Relaxed surfaces of In2MoO6 (P42/mnm)

Miller indices refer to the conventional cell with roughly a = 4.9 Å, c = 9.7 Å. A slab's termination, or an adsorbate's site, needn't be the most stable one. Unless it was free, the lattice is the bulk crystal's, which may come from another functional.

A (110) slab (12 In, 6 Mo and 36 O atoms), relaxed in r2SCAN:
54
Lattice="6.8096 0 0 0 9.548 0 0 0 25.2408" pbc="T T F"
O 0 0 7.277
O 3.405 3.318 7.952
O 3.405 6.23 7.952
Mo 0 0 8.967
O 1.386 4.774 8.965
Mo 3.405 4.774 8.953
O 5.423 4.774 8.965
O 1.323 1.465 9.1
O 5.487 1.465 9.1
O 1.323 8.083 9.1
O 5.487 8.083 9.1
In 0 3.182 9.291
In 0 6.366 9.291
In 3.405 1.704 9.445
In 3.405 7.844 9.445
O 3.405 3.444 10.531
O 3.405 6.104 10.531
O 3.405 0 10.643
O 0 0 11.094
O 0 3.326 11.355
O 0 6.222 11.355
Mo 3.405 0 12.62
O 2.149 1.418 12.62
O 4.66 1.418 12.62
In 0 1.492 12.62
In 3.405 3.245 12.62
Mo 0 4.774 12.62
O 1.891 4.774 12.62
O 4.919 4.774 12.62
In 3.405 6.303 12.62
In 0 8.056 12.62
O 2.149 8.13 12.62
O 4.66 8.13 12.62
O 0 3.326 13.885
O 0 6.222 13.885
O 0 0 14.147
O 3.405 0 14.598
O 3.405 3.444 14.71
O 3.405 6.104 14.71
In 3.405 1.704 15.796
In 3.405 7.844 15.796
In 0 3.182 15.95
In 0 6.366 15.95
O 1.323 1.465 16.141
O 5.487 1.465 16.141
O 1.323 8.083 16.141
O 5.487 8.083 16.141
Mo 0 0 16.274
O 1.386 4.774 16.276
Mo 3.405 4.774 16.288
O 5.423 4.774 16.276
O 3.405 3.318 17.289
O 3.405 6.23 17.289
O 0 0 17.964

A (100) slab (12 In, 6 Mo and 36 O atoms), relaxed in r2SCAN:
54
Lattice="4.8151 0 0 0 9.548 0 0 0 28.7096" pbc="T T F"
O 1.966 0 7.175
O 1.64 3.419 7.35
O 1.64 6.129 7.35
In 2.456 1.572 8.323
In 2.456 7.976 8.323
Mo 2.099 4.774 8.371
O 3.417 3.326 9.061
O 3.417 6.222 9.061
O 3.591 0 9.366
O 0.963 4.774 9.745
O 0.954 1.446 9.893
O 0.954 8.102 9.893
Mo 0.073 0 10.719
In 4.639 3.162 10.78
In 4.639 6.386 10.78
O 3.864 1.402 11.669
O 3.664 4.774 11.73
O 3.864 8.146 11.669
O 1.342 0 12.159
O 1.421 3.354 12.22
O 1.421 6.194 12.22
In 2.357 1.584 13.149
Mo 2.3 4.774 13.148
In 2.357 7.964 13.149
O 3.269 3.356 14.027
O 3.269 6.192 14.027
O 3.392 0 14.22
O 0.984 4.774 14.489
O 0.861 1.418 14.683
O 0.861 8.13 14.683
Mo 4.708 0 15.562
In 4.765 3.19 15.56
In 4.765 6.358 15.56
O 3.829 1.42 16.489
O 3.829 8.128 16.489
O 3.749 4.774 16.55
O 1.257 0 16.979
O 1.456 3.372 17.041
O 1.456 6.176 17.041
In 2.232 1.612 17.929
In 2.232 7.936 17.929
Mo 2.48 4.774 17.99
O 3.362 3.328 18.816
O 3.362 6.22 18.816
O 3.37 0 18.965
O 1.183 4.774 19.343
O 1.009 1.448 19.649
O 1.009 8.1 19.649
Mo 4.507 0 20.339
In 0.048 3.202 20.387
In 0.048 6.346 20.387
O 4.048 1.355 21.359
O 4.048 8.193 21.359
O 4.374 4.774 21.535

A (101) slab (12 In, 6 Mo and 36 O atoms), relaxed in r2SCAN:
54
Lattice="4.8151 0 0 0 10.6934 0 0 0 26.0819" pbc="T T F"
O 3.337 1.396 7.16
O 1.307 5.287 7.237
O 3.885 6.743 7.16
O 1.101 10.633 7.237
In 4.438 2.676 8.209
In 2.785 8.023 8.209
Mo 2.142 0.636 8.36
Mo 0.266 5.982 8.36
O 1.575 2.582 8.581
O 0.832 7.928 8.581
O 3.894 4.577 8.782
O 3.329 9.924 8.782
O 1.052 0.32 9.921
O 1.356 5.667 9.921
O 3.563 2.017 10.035
O 3.66 7.364 10.035
In 2.406 3.784 10.24
In 0.001 9.13 10.24
In 4.793 1.31 11.574
In 2.429 6.656 11.574
O 0.946 3.285 11.653
O 1.461 8.631 11.653
O 3.515 4.82 11.76
O 3.707 10.166 11.76
O 1.452 0.501 12.894
O 0.956 5.848 12.894
Mo 0 4.189 13.041
Mo 2.408 9.536 13.041
O 3.86 2.53 13.188
O 3.363 7.877 13.188
O 1.3 3.558 14.322
O 1.108 8.905 14.322
O 3.869 5.093 14.429
O 3.354 10.44 14.429
In 2.386 1.721 14.508
In 0.022 7.068 14.508
In 2.409 4.594 15.841
In 4.814 9.941 15.841
O 1.155 1.014 16.047
O 1.252 6.361 16.047
O 3.459 2.711 16.161
O 3.763 8.058 16.161
O 0.921 3.801 17.3
O 1.487 9.148 17.3
O 3.983 0.449 17.501
O 3.24 5.796 17.501
Mo 4.549 2.396 17.722
Mo 2.673 7.742 17.722
In 2.03 0.355 17.873
In 0.377 5.702 17.873
O 3.508 3.091 18.845
O 3.714 8.438 18.845
O 0.93 1.635 18.922
O 1.478 6.981 18.922

A (211) slab (20 In, 10 Mo and 60 O atoms), relaxed in r2SCAN:
90
Lattice="10.6934 0 0 4.3363 9.855 0 0 0 25.9826" pbc="T T F"
O 6.474 8.444 7.122
O 9.159 7.331 7.727
O 9.543 1.613 7.87
O 6.919 5.896 7.899
Mo 7.511 7.595 8.285
O 12.248 5.858 8.411
In 4.681 8.805 8.353
O 1.055 0.82 8.597
O 9.821 4.123 8.73
Mo 10.538 2.415 9
O 13.477 8.651 9.005
In 7.791 4.563 9.135
In 10.473 6.25 9.202
O 8.237 9.232 9.229
O 1.69 2.99 9.356
O 4.458 4.378 9.465
In 2.827 1.179 9.599
O 5.914 7.746 9.629
In 2.384 4.905 9.977
O 4.728 1.851 10.113
O 6.984 3.049 10.118
O 8.518 6.312 10.083
O 11.138 8.033 10.166
In 10.019 9.847 10.246
O 9.956 1.977 10.62
Mo 12.9 8.442 10.742
O 7.682 0.354 10.905
Mo 5.164 3.633 10.911
O 3.066 6.753 10.886
O 11.301 5.101 11.25
O 6.084 5.244 11.359
O 14.562 9.139 11.449
In 5.12 7.249 11.513
O 2.275 0.647 11.553
In 8.013 2.243 11.847
O 3.634 3.792 11.87
O 9.221 9.473 12.137
O 8.998 4.12 12.236
In 7.975 6.037 12.158
O 7.017 7.923 12.285
In 10.938 1.006 12.417
O 6.046 2.644 12.484
O 12.294 8.099 12.608
O 11.537 2.947 12.904
Mo 10.693 4.705 12.991
Mo 7.515 9.633 12.991
O 9.85 6.464 13.078
O 9.093 1.312 13.375
O 4.648 6.767 13.499
In 10.449 8.405 13.566
O 3.676 1.487 13.698
O 12.389 5.29 13.746
In 2.718 3.374 13.824
O 5.809 9.792 13.845
O 7.06 5.619 14.113
In 13.374 7.168 14.136
O 8.418 8.764 14.43
O 6.825 0.271 14.533
In 5.573 2.161 14.47
O 4.609 4.166 14.623
O 10.086 4.309 14.733
O 7.627 2.657 15.097
Mo 5.53 5.777 15.072
O 13.704 9.056 15.078
Mo 8.487 0.968 15.241
O 11.431 7.433 15.363
In 5.011 9.418 15.736
O 10.249 1.378 15.817
O 2.175 3.098 15.9
O 3.709 6.361 15.865
O 5.966 7.56 15.869
In 8.309 4.505 16.005
O 4.779 1.664 16.354
In 7.866 8.232 16.383
O 6.236 5.033 16.517
O 9.003 6.421 16.627
O 2.457 0.178 16.754
In 10.913 3.16 16.781
In 2.903 4.848 16.847
O 7.91 0.759 16.977
Mo 10.849 6.995 16.982
O 11.566 5.287 17.252
O 9.638 8.591 17.385
In 6.013 0.605 17.63
O 9.139 3.553 17.572
Mo 3.183 1.815 17.698
O 3.774 3.514 18.083
O 11.844 7.797 18.112
O 1.534 2.08 18.256
O 4.22 0.966 18.861
